Relaxed crystal structures

Li3CuSe2 (Ibam), relaxed in r2SCAN:
{"group": "Ibam", "cell": {"a": 5.993, "b": 11.773, "c": 6.314}, "sites": [["Li", "4a", 0, 0, 0.25], ["Li", "8g", 0, 0.2665, 0.25], ["Cu", "4d", 0.5, 0, 0], ["Se", "8j", 0.2266, 0.1333, 0]]}

Li3AuSe2 (Ibam), relaxed in r2SCAN:
{"group": "Ibam", "cell": {"a": 6.086, "b": 11.682, "c": 6.591}, "sites": [["Li", "4a", 0, 0, 0.25], ["Li", "8g", 0, 0.2786, 0.25], ["Au", "4d", 0.5, 0, 0], ["Se", "8j", 0.2046, 0.141, 0]]}

Li3CuS2 (Ibam), relaxed in r2SCAN:
{"group": "Ibam", "cell": {"a": 5.692, "b": 11.234, "c": 6.008}, "sites": [["Li", "4a", 0, 0, 0.25], ["Li", "8g", 0, 0.2642, 0.25], ["Cu", "4d", 0.5, 0, 0], ["S", "8j", 0.2282, 0.1331, 0]]}

Li3AuS2 (P42/mcm), relaxed in r2SCAN:
{"group": "P4_2/mcm", "cell": {"a": 5.793, "c": 6.247}, "sites": [["Li", "2d", 0.5, 0.5, 0.25], ["Li", "4e", 0, 0.5, 0.25], ["Au", "2a", 0, 0, 0], ["S", "4i", 0.2818, 0.2818, 0]]}

Li3AgS2 (P42/mcm), relaxed in r2SCAN:
{"group": "P4_2/mcm", "cell": {"a": 5.91, "c": 6.03}, "sites": [["Li", "2d", 0.5, 0.5, 0.25], ["Li", "4e", 0, 0.5, 0.25], ["Ag", "2a", 0, 0, 0], ["S", "4i", 0.28, 0.28, 0]]}

Li3AuSe2 (P42/mcm), relaxed in r2SCAN:
{"group": "P4_2/mcm", "cell": {"a": 6.083, "c": 6.51}, "sites": [["Li", "2d", 0.5, 0.5, 0.25], ["Li", "4e", 0, 0.5, 0.25], ["Au", "2a", 0, 0, 0], ["Se", "4i", 0.2811, 0.2811, 0]]}

K3AuSe2 (R-3c), relaxed in r2SCAN:
{"group": "R-3c", "cell": {"a": 8.923, "c": 18.211}, "sites": [["K", "18e", 0.2903, 0, 0.25], ["Au", "6b", 0, 0, 0], ["Se", "12c", 0, 0, 0.1337]]}
